Relaxed structures from a DFT study of Si2H6 adsorbed on Si-terminated C54-TiSi2(111)

They can include metastable forms and reference structures, such as a clean host or a free molecule. Learned potentials proposed many of the starting structures, and made any amorphous part.

A slab (H6Si50Ti24), relaxed in rev-vdW-DF2 with the first 30 atoms held:
80
Lattice="11.8869 0 0 -3.2621 11.4608 0 0 0 25" pbc="T T F"
Si 0.07 2.651 6
Si 6.014 2.651 6
Si 2.945 6.471 6
Si 8.889 6.471 6
Si -0.123 10.292 6
Si 5.82 10.292 6
Si 3.042 1.896 6.934
Si 8.986 1.896 6.934
Si -0.026 5.716 6.934
Si 5.917 5.716 6.934
Si 2.849 9.536 6.934
Si 8.792 9.536 6.934
Ti 5.072 0.384 7.256
Ti 11.016 0.384 7.256
Ti 2.004 4.204 7.256
Ti 7.947 4.204 7.256
Ti -1.065 8.024 7.256
Ti 4.879 8.024 7.256
Ti -0.968 3.448 8.19
Ti 4.975 3.448 8.19
Ti 1.907 7.269 8.19
Ti 7.85 7.269 8.19
Ti -1.162 11.089 8.19
Ti 4.782 11.089 8.19
Si 1.062 1.936 8.512
Si 7.005 1.936 8.512
Si 3.937 5.757 8.512
Si 9.88 5.757 8.512
Si 0.868 9.577 8.512
Si 6.812 9.577 8.512
Si 9.918 1.232 9.44
Si 3.999 1.216 9.452
Si 0.925 5.03 9.459
Si 6.867 5.034 9.457
Si 3.796 8.847 9.455
Si -2.141 8.851 9.459
Si 2.919 3.456 9.729
Si 8.863 3.467 9.734
Si -0.144 7.277 9.74
Si 5.787 7.27 9.727
Si 2.734 11.098 9.736
Si 8.642 11.101 9.726
Si -0.052 2.688 10.53
Si 5.89 2.704 10.537
Si 2.817 6.519 10.546
Si 8.772 6.511 10.544
Si -0.199 10.364 10.527
Si 5.702 10.36 10.521
Ti 2.006 1.191 11.126
Ti 7.926 1.186 11.134
Ti -1.075 4.995 11.144
Ti 4.864 5.005 11.121
Ti 1.803 8.828 11.143
Ti 7.724 8.809 11.106
Ti 4.923 0.458 11.887
Ti 1.875 4.281 11.89
Ti 7.796 4.271 11.897
Ti -1.197 8.079 11.906
Ti 4.726 8.082 11.898
Ti 10.892 0.435 11.986
Si -2.311 10.354 12.146
Si 9.744 2.746 12.23
Si 3.807 2.758 12.275
Si 0.75 6.567 12.264
Si 6.68 6.567 12.253
Si 3.616 10.403 12.272
Si 6.141 2.611 12.895
Si 0.197 2.669 12.877
Si 3.086 6.427 12.911
Si 9.012 6.448 12.906
Si 5.94 10.202 12.855
Si -0.004 10.256 12.898
H 8.619 11.24 13.406
Si 10.791 0.253 14.769
H 7.669 0.962 15.142
H 0.109 0.91 15.403
H 9.111 2.902 15.378
H 7.497 10.326 15.357
Si 8.977 1.444 15.685
H 8.977 1.266 17.171

A slab (H6Si50Ti24), relaxed in rev-vdW-DF2 with the first 30 atoms held:
80
Lattice="11.8869 0 0 -3.2621 11.4608 0 0 0 25" pbc="T T F"
Si 0.07 2.651 6
Si 6.014 2.651 6
Si 2.945 6.471 6
Si 8.889 6.471 6
Si -0.123 10.292 6
Si 5.82 10.292 6
Si 3.042 1.896 6.934
Si 8.986 1.896 6.934
Si -0.026 5.716 6.934
Si 5.917 5.716 6.934
Si 2.849 9.536 6.934
Si 8.792 9.536 6.934
Ti 5.072 0.384 7.256
Ti 11.016 0.384 7.256
Ti 2.004 4.204 7.256
Ti 7.947 4.204 7.256
Ti -1.065 8.024 7.256
Ti 4.879 8.024 7.256
Ti -0.968 3.448 8.19
Ti 4.975 3.448 8.19
Ti 1.907 7.269 8.19
Ti 7.85 7.269 8.19
Ti -1.162 11.089 8.19
Ti 4.782 11.089 8.19
Si 1.062 1.936 8.512
Si 7.005 1.936 8.512
Si 3.937 5.757 8.512
Si 9.88 5.757 8.512
Si 0.868 9.577 8.512
Si 6.812 9.577 8.512
Si 3.998 1.211 9.456
Si 9.941 1.211 9.459
Si 0.929 5.032 9.458
Si 6.873 5.031 9.458
Si -2.14 8.851 9.458
Si 3.804 8.851 9.459
Si 2.92 3.451 9.734
Si 8.864 3.452 9.736
Si -0.149 7.273 9.736
Si 5.795 7.272 9.736
Si 2.727 11.093 9.735
Si 8.67 11.093 9.736
Si -0.049 2.703 10.539
Si 5.893 2.701 10.538
Si 2.825 6.523 10.537
Si 8.769 6.523 10.539
Si -0.243 10.342 10.537
Si 5.701 10.343 10.539
Ti 1.992 1.182 11.121
Ti 7.936 1.184 11.128
Ti -1.077 5.005 11.128
Ti 4.867 5.004 11.125
Ti 1.798 8.825 11.128
Ti 7.742 8.825 11.128
Ti 4.925 0.451 11.898
Ti 10.869 0.45 11.9
Ti 1.855 4.271 11.895
Ti 7.799 4.271 11.9
Ti -1.213 8.091 11.9
Ti 4.731 8.09 11.9
Si 3.804 2.753 12.257
Si 9.751 2.752 12.263
Si 0.738 6.572 12.265
Si 6.679 6.571 12.266
Si -2.33 10.394 12.265
Si 3.613 10.392 12.263
Si 0.202 2.607 12.9
Si 6.14 2.611 12.898
Si 3.073 6.428 12.896
Si 9.016 6.428 12.898
Si 5.948 10.248 12.899
Si 0.004 10.251 12.895
H 2.296 1.31 15.019
H 4.642 4.401 15.191
H 2.36 4.762 15.938
H 4.474 0.923 16.016
Si 3.196 1.686 16.151
Si 3.618 3.997 16.202
H 2.534 1.284 17.43
H 4.124 4.371 17.558

A slab (H6Si50Ti24), relaxed in rev-vdW-DF2 with the first 30 atoms held:
80
Lattice="11.8869 0 0 -3.2621 11.4608 0 0 0 25" pbc="T T F"
Si 0.07 2.651 6
Si 6.014 2.651 6
Si 2.945 6.471 6
Si 8.889 6.471 6
Si -0.123 10.292 6
Si 5.82 10.292 6
Si 3.042 1.896 6.934
Si 8.986 1.896 6.934
Si -0.026 5.716 6.934
Si 5.917 5.716 6.934
Si 2.849 9.536 6.934
Si 8.792 9.536 6.934
Ti 5.072 0.384 7.256
Ti 11.016 0.384 7.256
Ti 2.004 4.204 7.256
Ti 7.947 4.204 7.256
Ti -1.065 8.024 7.256
Ti 4.879 8.024 7.256
Ti -0.968 3.448 8.19
Ti 4.975 3.448 8.19
Ti 1.907 7.269 8.19
Ti 7.85 7.269 8.19
Ti -1.162 11.089 8.19
Ti 4.782 11.089 8.19
Si 1.062 1.936 8.512
Si 7.005 1.936 8.512
Si 3.937 5.757 8.512
Si 9.88 5.757 8.512
Si 0.868 9.577 8.512
Si 6.812 9.577 8.512
Si 6.878 5.034 9.45
Si 4.002 1.209 9.46
Si 9.929 1.207 9.45
Si 0.919 5.045 9.455
Si 3.803 8.845 9.46
Si -2.142 8.851 9.457
Si 2.896 3.451 9.735
Si 8.876 3.456 9.725
Si -0.151 7.282 9.731
Si 5.797 7.273 9.728
Si 2.734 11.095 9.739
Si 8.66 11.087 9.72
Si 5.946 2.712 10.516
Si 2.825 6.5 10.54
Si 8.768 6.526 10.543
Si -0.238 10.332 10.543
Si 5.688 10.334 10.548
Si -0.052 2.724 10.577
Ti 1.973 1.17 11.101
Ti 7.947 1.188 11.14
Ti -1.084 5.011 11.127
Ti 4.892 4.995 11.106
Ti 1.797 8.815 11.133
Ti 7.738 8.82 11.123
Ti 4.938 0.443 11.904
Ti 10.867 0.428 11.885
Ti 1.87 4.263 11.947
Ti 7.827 4.264 11.888
Ti -1.209 8.09 11.898
Ti 4.748 8.087 11.892
Si 3.778 2.712 12.238
Si 9.832 2.756 12.246
Si -2.323 10.381 12.246
Si 0.734 6.56 12.255
Si 6.689 6.564 12.268
Si 3.624 10.384 12.262
Si 6.114 2.637 12.879
Si 9.024 6.431 12.903
Si 3.057 6.494 12.9
Si 5.962 10.242 12.914
Si 0.01 10.254 12.905
Si 0.28 2.386 12.961
H 2.991 3.579 13.362
Si 0.768 3.286 15.106
H 1.401 4.642 15.159
H 3.498 1.704 15.479
H -0.571 3.386 15.773
H 1.555 0.331 15.975
Si 2.155 1.689 16.133
H 2.318 1.988 17.589

A slab (H6Si50Ti24), relaxed in rev-vdW-DF2 with the first 30 atoms held:
80
Lattice="11.8869 0 0 -3.2621 11.4608 0 0 0 25" pbc="T T F"
Si 0.07 2.651 6
Si 6.014 2.651 6
Si 2.945 6.471 6
Si 8.889 6.471 6
Si -0.123 10.292 6
Si 5.82 10.292 6
Si 3.042 1.896 6.934
Si 8.986 1.896 6.934
Si -0.026 5.716 6.934
Si 5.917 5.716 6.934
Si 2.849 9.536 6.934
Si 8.792 9.536 6.934
Ti 5.072 0.384 7.256
Ti 11.016 0.384 7.256
Ti 2.004 4.204 7.256
Ti 7.947 4.204 7.256
Ti -1.065 8.024 7.256
Ti 4.879 8.024 7.256
Ti -0.968 3.448 8.19
Ti 4.975 3.448 8.19
Ti 1.907 7.269 8.19
Ti 7.85 7.269 8.19
Ti -1.162 11.089 8.19
Ti 4.782 11.089 8.19
Si 1.062 1.936 8.512
Si 7.005 1.936 8.512
Si 3.937 5.757 8.512
Si 9.88 5.757 8.512
Si 0.868 9.577 8.512
Si 6.812 9.577 8.512
Si 3.998 1.211 9.458
Si 9.941 1.211 9.458
Si 0.929 5.031 9.459
Si 6.872 5.031 9.458
Si -2.14 8.851 9.456
Si 3.804 8.851 9.459
Si 2.92 3.452 9.736
Si 8.863 3.453 9.736
Si -0.148 7.273 9.735
Si 5.795 7.273 9.736
Si 2.726 11.093 9.736
Si 8.67 11.092 9.734
Si -0.05 2.703 10.537
Si 5.894 2.702 10.539
Si 2.827 6.523 10.539
Si 8.769 6.522 10.537
Si -0.244 10.342 10.538
Si 5.701 10.343 10.539
Ti 1.992 1.183 11.125
Ti 7.935 1.185 11.128
Ti -1.076 5.005 11.128
Ti 4.867 5.004 11.129
Ti 1.799 8.825 11.129
Ti 7.742 8.823 11.122
Ti 4.925 0.45 11.9
Ti 10.867 0.451 11.895
Ti 1.856 4.27 11.9
Ti 7.799 4.271 11.9
Ti -1.212 8.092 11.898
Ti 4.732 8.091 11.9
Si 3.805 2.751 12.266
Si 9.75 2.752 12.265
Si 0.738 6.572 12.263
Si 6.682 6.574 12.265
Si -2.333 10.393 12.257
Si 3.614 10.393 12.263
Si 0.198 2.608 12.896
Si 6.141 2.608 12.898
Si 3.073 6.428 12.899
Si 9.016 6.431 12.896
Si 5.952 10.247 12.9
Si 0.003 10.252 12.898
H 8.04 8.949 15.025
H 1.749 0.585 15.188
H 11.356 0.941 15.943
H -1.665 8.57 16.021
Si 0.73 0.18 16.204
Si 8.94 9.328 16.156
H 8.282 8.926 17.436
H 1.241 0.558 17.557

A slab (H6Si50Ti24), relaxed in rev-vdW-DF2 with the first 30 atoms held:
80
Lattice="11.8869 0 0 -3.2621 11.4608 0 0 0 25" pbc="T T F"
Si 0.07 2.651 6
Si 6.014 2.651 6
Si 2.945 6.471 6
Si 8.889 6.471 6
Si -0.123 10.292 6
Si 5.82 10.292 6
Si 3.042 1.896 6.934
Si 8.986 1.896 6.934
Si -0.026 5.716 6.934
Si 5.917 5.716 6.934
Si 2.849 9.536 6.934
Si 8.792 9.536 6.934
Ti 5.072 0.384 7.256
Ti 11.016 0.384 7.256
Ti 2.004 4.204 7.256
Ti 7.947 4.204 7.256
Ti -1.065 8.024 7.256
Ti 4.879 8.024 7.256
Ti -0.968 3.448 8.19
Ti 4.975 3.448 8.19
Ti 1.907 7.269 8.19
Ti 7.85 7.269 8.19
Ti -1.162 11.089 8.19
Ti 4.782 11.089 8.19
Si 1.062 1.936 8.512
Si 7.005 1.936 8.512
Si 3.937 5.757 8.512
Si 9.88 5.757 8.512
Si 0.868 9.577 8.512
Si 6.812 9.577 8.512
Si 0.934 5.033 9.45
Si 3.985 1.207 9.45
Si 9.945 1.209 9.46
Si 6.862 5.046 9.455
Si -2.141 8.845 9.46
Si 3.801 8.851 9.457
Si 2.932 3.456 9.725
Si 8.839 3.451 9.735
Si -0.146 7.273 9.728
Si 5.793 7.282 9.73
Si 2.716 11.088 9.72
Si 8.677 11.095 9.739
Si 0.003 2.712 10.516
Si 2.825 6.526 10.543
Si 8.769 6.5 10.54
Si -0.256 10.334 10.548
Si 5.705 10.332 10.543
Si 5.892 2.725 10.575
Ti 2.003 1.188 11.14
Ti 7.917 1.171 11.101
Ti -1.052 4.996 11.107
Ti 4.859 5.012 11.127
Ti 1.795 8.821 11.123
Ti 7.741 8.816 11.133
Ti 4.923 0.428 11.885
Ti 10.882 0.443 11.904
Ti 1.883 4.265 11.888
Ti 7.814 4.263 11.949
Ti -1.195 8.087 11.892
Ti 4.735 8.09 11.898
Si 9.722 2.712 12.239
Si 3.886 2.756 12.245
Si 3.62 10.381 12.245
Si 0.746 6.564 12.268
Si 6.678 6.56 12.255
Si -2.319 10.384 12.262
Si 0.171 2.637 12.879
Si 3.08 6.431 12.903
Si 9.001 6.496 12.9
Si 0.019 10.242 12.915
Si 5.954 10.255 12.905
Si 6.223 2.387 12.957
H 8.937 3.579 13.363
Si 6.702 3.308 15.095
H 7.359 4.651 15.147
H 9.386 1.658 15.482
H 5.356 3.436 15.743
H 7.408 0.348 16.012
Si 8.048 1.69 16.145
H 8.229 2.007 17.595
